Relaxed structures from a DFT study of these cases:
- an O vacancy near the interface of amorphous Al2O3 on amorphous InGaZn4O7
- an O vacancy with added H near the interface of amorphous Al2O3 on amorphous InGaZn4O7

They can include metastable forms and reference structures, such as a clean host or a free molecule. Learned potentials proposed many of the starting structures, and made any amorphous part.

A periodic cell (Al52Ga11HIn11O154Zn44, charge +3), relaxed in r2SCAN:
273
Lattice="11 0 0 0 11 0 0 0 25.5228" pbc="T T T"
Zn 0.371 0.803 0.148
Zn 4.099 4.391 0.076
O 8.447 7.541 0.138
O 2.344 0.409 0.186
Al 3.743 1.433 0.203
Ga 6.807 0.581 0.487
In 7.223 5.776 0.546
Zn 5.239 8.817 0.626
O 7.112 9.778 0.626
O 3.331 8.883 0.726
Zn 10.325 7.012 0.905
O 3.464 5.854 1.124
Zn 8.785 2.373 1.407
O 6.138 7.274 1.595
O 10.552 1.585 1.745
O 1.218 4.189 1.663
O 4.213 1.948 1.812
O 7.903 4.15 1.951
O 7.109 1.405 2.12
O 0.929 7.501 2.075
In 7.939 8.462 2.136
Zn 1.836 5.819 2.448
In 5.915 3.174 2.458
Zn 4.585 6.581 2.534
O 9.156 6.703 2.544
Zn 2.384 8.852 2.52
Zn 10.84 0.017 2.92
Zn 0.66 2.873 2.939
O 9.67 9.43 2.997
O 1.796 10.658 3.045
Ga 3.196 0.917 3.09
O 4.952 4.853 3.35
Zn 10.666 7.746 3.611
O 3.844 7.98 3.628
In 8.956 4.956 3.684
O 7.075 9.545 3.671
O 4.593 10.984 3.816
Zn 6.514 0.59 3.863
O 2.331 2.352 3.898
O 10.475 3.667 4.281
O 5.805 2.456 4.433
O 2.113 5.542 4.409
Zn 5.35 8.991 4.461
Ga 8.762 9.972 4.649
In 3.438 3.864 4.735
O 10.391 0.168 4.871
Zn 5.784 5.747 4.934
O 1.024 8.377 4.898
Zn 2.722 7.351 5.125
O 9.973 6.366 5.159
O 7.619 5.025 5.293
Zn 1.142 10.318 5.29
O 7.766 0.348 5.449
O 6.433 7.395 5.6
Zn 4.439 0.567 5.689
In 0.478 4.926 5.68
O 8.999 8.676 5.925
Ga 8.2 6.901 6.029
Zn 9.454 1.335 6.135
O 4.723 4.601 6.125
O 2.583 0.303 6.165
In 6.58 3.224 6.235
O 5.067 9.739 6.237
O 1.864 3.63 6.63
In 10.841 7.969 6.671
O 3.357 7.698 6.89
Zn 1.613 1.68 6.992
Zn 6.687 10.727 6.963
O 5.515 1.435 7.079
O 8.326 2.477 7.185
Zn 5.457 8.123 7.295
Zn 3.018 9.625 7.335
O 0.924 9.55 7.402
O 0.628 6.174 7.48
O 10.819 1.496 7.63
O 8.762 6.872 7.838
Zn 4.718 5.059 8.024
O 6.301 3.998 8.234
Zn 2.398 6.829 8.282
O 6.793 9.492 8.423
Ga 1.987 3.873 8.504
Zn 4.287 1.214 8.575
Zn 9.796 2.894 8.584
O 5.618 6.699 8.572
Zn 0.145 10.823 8.596
Zn 7.052 2.323 8.828
O 2.628 2.172 8.89
Zn 7.318 5.6 8.92
O 3.913 10.318 8.924
Zn 10.228 5.747 8.983
O 3.136 5.142 9.147
In 8.388 8.473 9.307
O 0.417 4.023 9.414
O 8.808 4.447 9.39
O 9.621 10.132 9.658
O 2.2 7.78 9.893
O 5.741 1.334 9.952
Zn 5.695 10.17 10.023
O 8.632 1.999 10.083
O 1.244 0.008 10.218
Zn 5.511 7.238 10.424
O 10.269 7.16 10.374
O 7.487 7.026 10.51
In 2.871 9.606 10.646
Ga 8.59 0.311 10.748
In 2.179 1.74 10.986
Ga 8.423 3.628 11.127
Ga 0.952 7.276 11.109
Zn 3.418 5.106 11.206
O 4.739 8.811 11.236
O 7.282 10.147 11.179
O 6.593 3.839 11.3
Ga 5.416 2.408 11.396
Zn 0.4 4.332 11.386
Zn 10.938 10.191 11.383
O 3.726 3.184 11.58
O 3.451 0.288 11.803
O 9.614 4.85 11.872
Zn 8.853 6.859 11.876
O 1.639 5.758 12.023
O 4.881 6.104 11.954
O 0.629 2.561 12.147
O 0.966 8.802 12.127
O 9.638 0.242 12.273
Zn 6.379 5.195 12.729
O 8.383 2.533 12.882
Zn 4.676 7.808 12.979
Zn 7.628 9.74 13
O 5.591 1.525 13.109
Ga 10.097 1.878 13.149
Al 4.039 0.504 13.42
O 8.931 8.333 13.375
O 7.921 6.01 13.589
Zn 10.821 8.554 13.726
Zn 9.643 5.147 13.801
O 2.926 7.507 13.822
Zn 4.196 3.251 13.921
Al 1.933 6.041 13.972
O 6.249 8.388 14.042
Ga 7.044 2.317 14.131
O 3.099 1.655 14.248
Zn 1.442 2.619 14.188
O 2.592 4.379 14.197
O 0.148 6.604 14.226
O 6.092 3.964 14.274
O 0.125 1.119 14.408
O 4.114 9.972 14.35
O 10.421 3.587 14.475
Al 7.668 7.439 14.646
O 7.099 10.728 14.622
Al 2.767 8.87 14.917
O 1.131 9.536 14.869
Al 5.693 9.762 15.222
Al 0.248 10.893 15.577
O 7.815 1.907 15.819
Al 5.825 4.787 15.926
O 4.283 5.67 15.919
O 9.581 10.278 15.949
Al 8.053 0.172 16.018
O 1.8 5.978 15.98
O 6.756 6.439 15.985
Al 0.183 6.661 16.046
O 4.492 3.232 16.078
Al 2.911 4.373 16.074
O 8.885 7.601 16.07
Al 10.653 3.77 16.187
O 1.38 3.216 16.298
O 5.229 0.185 16.554
O 10.037 5.423 16.563
O 3.108 8.324 16.555
O 6.244 8.927 16.682
O 7.371 4.297 16.893
Al 8.274 5.883 16.867
Al 9.641 8.873 17.033
O 0.709 0.495 17.092
Al 4.76 1.816 17.054
O 0.255 8.136 17.063
Al 3.418 6.466 17.294
Al 1.49 1.923 17.527
Al 7.898 2.686 17.509
O 9.733 3.056 17.455
Al 6.271 7.507 17.749
O 7.635 10.965 17.744
Al 1.852 8.553 17.811
O 3.196 1.551 17.91
O 3.018 4.677 17.853
Al 5.979 10.252 17.952
O 6.104 2.421 18.153
O 4.926 6.547 18.365
O 7.712 6.602 18.413
O 2.364 7.095 18.596
O 9.392 9.407 18.7
O 2.243 9.973 18.729
O 0.981 2.835 18.976
Al 3.318 0.3 19.142
O 5.843 8.827 19.067
Al 8.779 0.07 19.21
O 8.714 1.834 19.155
O 5.069 0.165 19.314
Al 10.087 3.022 19.253
Al 2.36 4.058 19.297
Al 5.621 3.167 19.654
O 9.059 4.364 20.008
O 6.288 4.774 19.984
Al 7.975 5.777 20.011
O 0.684 8.304 20.004
O 3.825 3.213 20.053
O 1.155 5.158 20.077
Al 5.035 6.014 20.053
Al 9.976 8.554 20.121
O 10.806 0.13 20.231
Al 1.986 6.876 20.308
Al 1.292 9.985 20.325
O 9.136 7.113 20.473
Al 4.902 8.743 20.568
O 7.665 10.73 20.598
O 2.552 0.311 20.713
O 3.493 5.714 20.776
Al 6.046 0.389 20.866
O 3.179 8.408 20.931
O 5.748 2.118 21.125
O 10.554 2.91 21.17
O 5.684 7.251 21.195
Al 0.695 4.283 21.493
Al 10.725 1.205 21.623
O 9.648 9.309 21.696
O 5.173 10.082 21.724
Al 4.154 2.823 21.787
Al 9.037 4.227 21.878
O 7.988 5.655 21.948
O 2.238 3.738 22.231
O 1.678 6.657 22.174
Al 8.857 7.228 22.224
O 1.24 9.652 22.234
Al 8.312 10.335 22.285
Al 2.441 0.125 22.445
O 9.222 0.988 22.478
Al 3.215 5.476 22.597
O 10.569 4.933 22.66
Al 2.582 8.278 22.66
O 1.055 1.227 22.821
O 4.741 4.232 22.784
O 7.53 8.211 22.84
O 3.551 1.541 22.866
O 6.812 0.335 23.035
O 7.779 3.372 23.028
Al 5.85 7.404 23.03
O 4.016 7.059 23.277
O 10.243 7.539 23.323
Al 10.613 9.322 23.369
Al 7.96 1.659 23.481
Al 5.188 10.463 23.532
Al 2.084 2.515 23.563
Al 6.336 4.384 23.601
Al 0.547 6.389 23.637
O 3.332 9.964 23.562
O 8.952 9.931 23.988
H 10.778 3.231 24.09
O 6.454 6.074 24.079
O 5.776 8.876 24.235
O 2.216 5.293 24.255
O 1.717 8.018 24.288
O 0.544 2.98 24.63
Al 7.729 8.838 24.593
O 0.419 10.085 24.824
O 3.042 2.904 25.034
O 5.151 0.519 25.099
Al 2.179 9.694 25.066
O 8.111 1.628 25.214
O 10.944 5.718 25.22
Zn 3.128 7.034 25.187
O 5.992 3.992 25.432
Al 1.155 4.478 25.493

A periodic cell (Al52Ga11HIn11O154Zn44, charge +3), relaxed in r2SCAN:
273
Lattice="11 0 0 0 11 0 0 0 25.5228" pbc="T T T"
O 2.338 0.376 0.153
Al 3.725 1.4 0.154
O 8.532 7.674 0.204
Zn 4.113 4.385 0.28
O 8.912 4.027 0.429
Al 10.716 4.338 0.438
Ga 6.755 0.586 0.501
In 7.254 5.819 0.534
Zn 10.515 7.594 0.499
Zn 5.154 8.925 0.516
O 3.257 8.823 0.73
O 7.126 9.811 0.663
O 5.951 4.184 0.783
O 3.161 5.751 1.248
Zn 8.892 2.028 1.308
O 5.941 7.355 1.412
O 10.623 1.462 1.779
O 4.083 1.901 1.807
O 0.799 7.581 2.036
O 7.136 1.502 2.095
O 0.032 4.429 2.186
In 7.779 8.33 2.168
Zn 1.515 5.753 2.371
O 8.2 6.129 2.436
In 5.685 3.144 2.537
Zn 4.526 6.537 2.456
Zn 2.407 8.816 2.52
Zn 10.826 10.811 2.767
O 9.598 9.232 2.972
Ga 3.118 0.909 3.099
O 1.784 10.595 3.088
Zn 0.437 2.717 3.168
O 4.793 4.884 3.466
O 3.826 7.946 3.628
In 9.083 4.856 3.746
Zn 10.732 7.761 3.659
O 7.041 9.548 3.67
O 4.582 0.045 3.812
Zn 6.545 0.598 3.848
O 2.252 2.403 3.857
O 5.93 2.452 4.442
O 1.94 5.54 4.379
Zn 5.3 8.999 4.449
Ga 8.756 9.956 4.623
O 10.369 0.128 4.744
O 10.269 3.381 4.704
In 3.304 3.943 4.803
Zn 5.772 5.729 4.932
O 10.006 6.359 4.94
O 1.032 8.394 4.956
Zn 2.695 7.318 5.104
Zn 1.138 10.357 5.227
O 7.647 5.039 5.343
O 7.798 0.349 5.425
O 6.399 7.39 5.592
Zn 4.447 0.582 5.686
In 0.411 4.908 5.755
Zn 9.499 1.5 5.949
O 9.008 8.623 5.865
Ga 8.161 6.89 6.001
O 2.577 0.321 6.131
O 4.71 4.564 6.158
O 5.059 9.75 6.229
In 6.584 3.252 6.268
O 1.879 3.652 6.642
In 10.83 8.027 6.715
O 3.344 7.687 6.868
Zn 6.708 10.746 6.934
Zn 1.629 1.681 7.001
O 5.514 1.441 7.074
O 8.303 2.435 7.191
Zn 5.447 8.131 7.28
Zn 3.008 9.629 7.304
O 0.927 9.59 7.422
O 0.586 6.198 7.463
O 10.813 1.525 7.554
O 8.788 6.88 7.797
Zn 4.723 5.06 8.038
O 6.296 3.989 8.28
Zn 2.404 6.825 8.268
O 6.8 9.505 8.399
Zn 9.776 2.883 8.544
Ga 2.008 3.864 8.526
Zn 4.298 1.2 8.571
O 5.626 6.707 8.562
Zn 0.123 10.884 8.576
Zn 7.057 2.292 8.821
O 2.634 2.159 8.881
Zn 7.319 5.591 8.924
O 3.912 10.306 8.904
Zn 10.224 5.745 8.993
O 3.136 5.152 9.156
In 8.381 8.475 9.29
O 0.422 4.028 9.4
O 8.816 4.44 9.377
O 9.624 10.133 9.637
O 2.192 7.777 9.873
O 5.748 1.318 9.955
Zn 5.698 10.16 10.012
O 8.647 1.993 10.083
O 1.24 0.018 10.201
Zn 5.517 7.23 10.418
O 10.275 7.163 10.371
O 7.499 7.02 10.491
In 2.868 9.601 10.623
Ga 8.593 0.302 10.738
In 2.191 1.728 10.989
Ga 8.436 3.62 11.12
Ga 0.962 7.267 11.104
Zn 3.433 5.103 11.22
O 4.739 8.803 11.221
O 7.293 10.127 11.168
O 6.609 3.832 11.31
Zn 10.937 10.168 11.347
Ga 5.426 2.407 11.391
Zn 0.41 4.326 11.376
O 3.732 3.176 11.55
O 3.463 0.27 11.791
O 9.625 4.849 11.86
Zn 8.859 6.861 11.867
O 1.652 5.754 12.022
O 4.901 6.103 11.958
O 0.633 2.554 12.133
O 0.981 8.799 12.11
O 9.646 0.219 12.261
Zn 6.394 5.186 12.74
O 8.406 2.527 12.886
Zn 4.697 7.817 12.978
Zn 7.646 9.748 13
O 5.598 1.526 13.108
Ga 10.111 1.853 13.128
Al 4.046 0.497 13.409
O 8.948 8.334 13.366
O 7.942 6.012 13.583
Zn 10.841 8.55 13.714
Zn 9.669 5.152 13.791
O 2.951 7.511 13.829
Zn 4.224 3.23 13.947
Al 1.962 6.042 13.974
O 6.269 8.397 14.044
Ga 7.066 2.299 14.135
O 3.093 1.652 14.216
Zn 1.447 2.637 14.175
O 2.627 4.382 14.193
O 0.181 6.609 14.232
O 6.122 3.954 14.285
O 0.127 1.128 14.411
O 4.133 9.977 14.355
O 10.472 3.612 14.468
Al 7.691 7.445 14.637
O 7.116 10.74 14.619
O 1.147 9.536 14.848
Al 2.784 8.874 14.925
Al 5.711 9.774 15.233
Al 0.264 10.888 15.562
O 7.84 1.903 15.824
Al 5.86 4.786 15.93
O 4.315 5.663 15.92
O 9.598 10.278 15.946
Al 8.065 0.167 16.031
O 1.838 5.977 15.987
O 6.787 6.442 15.98
O 4.508 3.21 16.076
Al 2.946 4.365 16.074
Al 0.225 6.67 16.054
O 8.918 7.6 16.058
Al 10.697 3.778 16.182
O 1.419 3.206 16.295
O 5.26 0.184 16.565
O 10.081 5.43 16.574
O 3.123 8.345 16.569
O 6.273 8.934 16.686
Al 8.315 5.888 16.846
O 7.413 4.302 16.894
Al 9.671 8.873 17.024
O 0.753 0.462 17.078
Al 4.786 1.808 17.078
O 0.291 8.146 17.068
Al 3.437 6.465 17.293
O 9.777 3.048 17.437
Al 1.53 1.894 17.508
Al 7.936 2.683 17.508
Al 6.303 7.508 17.738
Al 1.883 8.584 17.848
O 7.659 10.955 17.756
O 3.224 1.541 17.935
O 3.059 4.669 17.851
Al 5.994 10.254 17.983
O 6.133 2.441 18.148
O 4.974 6.521 18.349
O 7.756 6.601 18.399
O 2.395 7.102 18.6
O 9.412 9.38 18.697
O 2.263 9.994 18.799
O 1.022 2.798 18.964
O 8.759 1.826 19.132
O 5.854 8.803 19.07
Al 8.825 0.063 19.22
Al 3.321 0.336 19.234
Al 10.15 2.982 19.229
O 5.08 0.176 19.345
Al 2.425 4.007 19.284
Al 5.647 3.15 19.669
O 9.14 4.345 19.984
O 6.351 4.772 20.02
Al 8.04 5.732 19.953
Al 5.09 6.022 20.038
O 0.699 8.3 20.007
O 3.862 3.165 20.078
O 1.24 5.101 20.092
Al 9.987 8.493 20.094
O 10.779 0.107 20.303
Al 2.025 6.875 20.313
Al 1.288 9.987 20.394
O 9.177 7.027 20.491
Al 4.925 8.718 20.584
O 7.694 10.718 20.572
O 3.544 5.733 20.739
O 2.476 0.374 20.789
Al 6.082 0.391 20.915
O 3.192 8.426 20.943
O 5.864 2.146 21.107
O 10.616 2.885 21.167
O 5.716 7.221 21.244
Al 0.841 4.182 21.493
Al 10.818 1.199 21.718
O 9.566 9.172 21.689
O 5.226 10.024 21.7
Al 9.238 4.163 21.826
Al 4.189 2.745 21.862
O 8.017 5.574 21.954
O 1.732 6.696 22.14
O 2.35 3.566 22.243
Al 8.909 7.283 22.235
Al 8.352 10.377 22.239
O 1.169 9.663 22.28
O 9.255 0.98 22.459
Al 3.36 5.532 22.543
Al 2.458 0.265 22.561
O 4.899 4.285 22.598
O 10.714 4.907 22.638
Al 2.585 8.312 22.678
O 3.988 1.221 22.798
Al 6.648 4.696 22.838
O 6.81 0.373 22.922
O 7.921 3.372 22.928
O 1.051 1.263 23.033
O 7.548 8.053 22.991
Al 5.831 7.46 23.128
O 4.037 7.088 23.325
Al 7.946 1.664 23.391
O 10.296 7.494 23.354
Al 10.627 9.294 23.372
Al 5.079 10.646 23.429
Al 0.652 6.321 23.621
O 3.264 9.917 23.57
O 8.952 9.941 23.929
Al 1.933 3.419 24.034
O 2.283 5.207 24.061
O 6.412 5.938 24.078
O 5.779 9.002 24.189
O 1.703 7.948 24.303
Al 7.716 8.917 24.627
O 3.363 2.909 24.894
O 0.347 9.964 24.943
O 0.519 3.062 25.045
O 5.137 0.475 25.142
O 8.017 1.59 25.122
H 8.572 3.607 25.143
Al 2.142 9.658 25.084
Zn 0.506 1.01 25.249
Zn 3.015 6.902 25.242
O 0.05 5.884 25.286

A periodic cell (Al52Ga11HIn11O154Zn44, charge +1), relaxed in r2SCAN:
273
Lattice="11 0 0 0 11 0 0 0 25.5228" pbc="T T T"
Al 3.604 1.363 0.055
O 5.481 3.739 0.132
Zn 3.546 4.351 0.105
O 8.632 7.794 0.166
Zn 0.57 1.376 0.28
In 7.996 5.695 0.414
Zn 2.24 7.011 0.43
Zn 5.12 8.563 0.393
Al 10.619 4.581 0.474
Zn 10.564 7.938 0.505
Ga 6.579 0.466 0.574
O 6.992 9.707 0.576
O 3.233 8.866 0.756
O 3.031 5.619 1.422
O 6.092 7.141 1.367
Zn 8.624 2.19 1.622
O 3.955 1.857 1.71
O 10.458 1.528 1.886
O 0.939 7.591 2.046
In 7.748 8.354 2.128
O 6.832 1.291 2.172
O 10.961 4.446 2.212
In 5.737 3.178 2.334
O 7.806 3.813 2.293
Zn 4.571 6.489 2.358
Zn 1.431 5.693 2.636
Zn 2.432 8.898 2.65
O 8.89 6.635 2.664
Zn 10.78 10.848 2.846
O 9.547 9.367 2.926
O 1.715 10.665 2.968
Ga 3.071 0.935 3.076
Zn 0.36 2.744 3.247
O 4.879 4.856 3.344
Zn 10.488 7.66 3.521
O 3.832 7.862 3.609
O 6.964 9.518 3.65
In 8.966 4.811 3.72
O 2.19 2.402 3.846
O 4.41 10.937 3.831
Zn 6.307 0.556 3.894
O 5.433 2.478 4.438
O 1.987 5.439 4.491
Zn 5.28 8.921 4.47
Ga 8.659 9.977 4.585
In 3.457 3.809 4.714
O 10.302 0.134 4.814
O 10.229 3.33 4.768
O 0.933 8.339 4.819
Zn 5.739 5.751 4.861
Zn 2.635 7.283 5.082
O 9.985 6.247 5.153
O 7.683 0.401 5.349
O 7.561 5.02 5.325
Zn 0.989 10.272 5.341
O 6.359 7.381 5.601
Zn 4.327 0.547 5.7
In 0.416 4.792 5.803
O 8.946 8.607 5.787
Zn 9.457 1.562 5.915
Ga 8.135 6.85 5.954
O 4.67 4.661 6.13
O 2.474 0.244 6.185
In 6.466 3.237 6.202
O 5.062 9.758 6.224
In 10.771 7.889 6.599
O 1.892 3.567 6.69
O 3.287 7.717 6.84
Zn 6.669 10.787 6.918
Zn 1.562 1.647 7.039
O 5.436 1.449 7.066
O 8.219 2.443 7.145
Zn 5.392 8.152 7.27
O 0.793 9.499 7.396
Zn 2.907 9.602 7.379
O 0.629 6.146 7.484
O 10.745 1.482 7.597
O 8.763 6.895 7.769
Zn 4.713 5.113 8.008
O 6.279 4.029 8.238
Zn 2.39 6.802 8.249
O 6.781 9.601 8.435
Zn 9.728 2.861 8.537
Ga 2.011 3.84 8.548
Zn 4.261 1.18 8.582
O 5.616 6.756 8.562
Zn 0.08 10.822 8.616
Zn 7.015 2.322 8.784
O 2.609 2.128 8.929
Zn 7.325 5.621 8.869
O 3.881 10.296 8.931
Zn 10.277 5.723 8.967
O 3.151 5.126 9.164
In 8.374 8.504 9.178
O 8.828 4.468 9.339
O 0.431 3.995 9.441
O 9.554 10.14 9.694
O 5.706 1.392 9.947
O 2.377 7.734 9.878
O 8.586 2.041 10.07
Zn 5.718 10.229 10.071
O 1.187 10.969 10.24
O 10.44 7.164 10.263
O 7.54 7.072 10.447
Zn 5.538 7.294 10.411
In 2.866 9.619 10.69
Ga 8.589 0.374 10.814
In 2.147 1.705 10.987
Ga 8.445 3.685 11.093
Ga 1.082 7.28 11.067
Zn 3.475 5.134 11.214
O 6.622 3.917 11.336
O 4.782 8.857 11.265
O 7.211 10.346 11.329
Ga 5.428 2.489 11.378
Zn 0.428 4.403 11.389
Zn 10.818 10.005 11.399
O 3.733 3.215 11.606
Zn 8.994 6.96 11.744
O 3.473 0.326 11.828
O 9.622 4.947 11.836
O 4.939 6.154 11.958
O 1.706 5.788 12.063
O 1.197 8.826 12.063
O 9.789 0.418 12.202
O 0.733 2.661 12.178
Zn 6.486 5.322 12.742
O 9.392 8.642 12.691
O 8.453 2.649 12.87
Zn 4.732 7.854 12.985
Zn 7.746 9.601 13.016
O 5.634 1.624 13.113
Ga 10.179 1.988 13.132
Al 4.114 0.56 13.421
O 8.007 6.233 13.608
Zn 0.017 8.614 13.701
Zn 9.685 5.302 13.779
Zn 4.257 3.315 13.937
O 3.006 7.555 13.886
Al 1.994 6.1 14.011
Ga 7.086 2.446 14.076
O 6.329 8.331 14.122
Zn 1.554 2.694 14.161
O 0.227 6.689 14.246
O 3.188 1.692 14.303
O 6.144 4.088 14.297
O 2.668 4.448 14.256
O 4.219 10.01 14.34
O 10.527 3.736 14.373
O 0.176 1.275 14.46
O 7.194 10.654 14.596
Al 7.586 7.331 14.943
Al 2.853 8.948 14.938
O 1.232 9.652 14.871
Al 5.779 9.779 15.242
Al 0.356 0.023 15.592
O 7.761 1.913 15.728
Al 8.126 0.214 15.946
O 9.04 7.825 15.861
Al 5.855 4.78 16.01
O 4.341 5.734 15.984
O 1.834 6.058 16.036
O 9.696 10.432 15.963
O 4.539 3.283 16.123
Al 10.706 3.768 16.091
Al 2.951 4.445 16.136
Al 0.177 6.724 16.067
O 6.865 6.373 16.229
O 1.439 3.295 16.334
O 10.06 5.422 16.54
O 5.267 0.195 16.574
O 3.183 8.442 16.592
O 6.381 8.965 16.704
O 7.338 4.157 16.954
Al 9.714 8.98 16.978
O 0.85 0.558 17.121
Al 4.755 1.827 17.075
O 0.314 8.21 17.096
O 9.794 2.832 17.214
Al 3.461 6.546 17.348
Al 8.43 5.473 17.386
Al 7.878 2.529 17.49
Al 1.524 2.039 17.61
O 7.718 0.118 17.711
Al 6.376 7.534 17.774
Al 1.916 8.69 17.824
O 3.088 4.749 17.922
O 3.218 1.599 17.966
Al 6.057 10.329 17.982
O 6.102 2.358 18.178
O 4.987 6.626 18.405
O 7.752 6.688 18.522
O 2.402 7.23 18.631
O 9.436 9.473 18.674
O 2.229 10.061 18.856
Al 10.086 3.127 19.016
O 9.144 4.649 19.002
O 8.697 1.98 19.138
O 0.945 2.932 19.06
O 5.933 8.897 19.069
Al 8.903 0.199 19.218
Al 3.314 0.4 19.265
O 5.077 0.234 19.379
Al 2.623 4.292 19.503
Al 5.731 3.131 19.693
O 6.437 4.735 19.985
Al 8.15 5.705 20.013
Al 5.194 5.99 20.034
O 3.956 3.096 20.089
O 1.177 5.31 20.057
Al 9.968 8.549 20.073
O 10.649 0.319 20.212
O 0.702 8.453 20.169
Al 1.998 7.031 20.336
Al 1.161 10.192 20.399
O 9.288 7.04 20.461
O 7.725 10.85 20.549
O 3.603 5.572 20.629
Al 5.02 8.688 20.568
O 2.406 0.48 20.795
Al 6.086 0.413 20.915
O 3.297 8.353 20.991
O 10.286 3.113 21.129
O 6.002 2.195 21.202
O 5.856 7.197 21.168
Al 0.709 4.276 21.344
O 9.527 9.237 21.646
Al 10.757 1.343 21.692
O 5.276 10.02 21.667
Al 4.101 2.709 21.86
O 8.383 5.413 21.854
O 2.29 3.701 22.01
O 1.852 6.641 22.135
H 6.987 2.858 22.195
Al 9.03 7.164 22.207
Al 8.363 10.446 22.189
O 0.865 10.202 22.344
Al 9.25 4.05 22.381
O 9.252 1.098 22.547
Al 3.303 5.369 22.525
Al 2.33 0.359 22.598
O 3.948 1.184 22.748
O 4.713 4.099 22.82
Al 2.98 8.068 22.768
O 1.045 1.704 22.909
O 10.87 4.744 22.871
O 6.822 0.315 22.98
O 7.554 3.162 23.047
O 7.671 7.871 23.018
Al 5.985 7.208 23.069
O 4.221 6.832 23.161
O 10.456 7.478 23.21
Al 10.572 9.314 23.35
Al 5.048 10.541 23.406
O 3.22 9.852 23.464
Al 7.977 1.456 23.686
Al 0.821 6.353 23.667
Al 1.56 3.314 23.813
O 8.904 9.981 23.887
Al 5.974 4.235 24.049
O 2.241 5.077 24.059
O 6.549 5.842 24.138
O 5.763 8.854 24.066
O 1.938 7.84 24.243
Al 7.695 8.87 24.571
O 2.913 2.744 24.804
O 0.284 9.528 25.04
Al 2.108 9.575 25.016
O 5.024 0.415 25.068
O 0.231 3.183 25.092
O 2.149 0.34 25.445
O 7.95 1.541 25.375
O 0.233 6.102 25.388
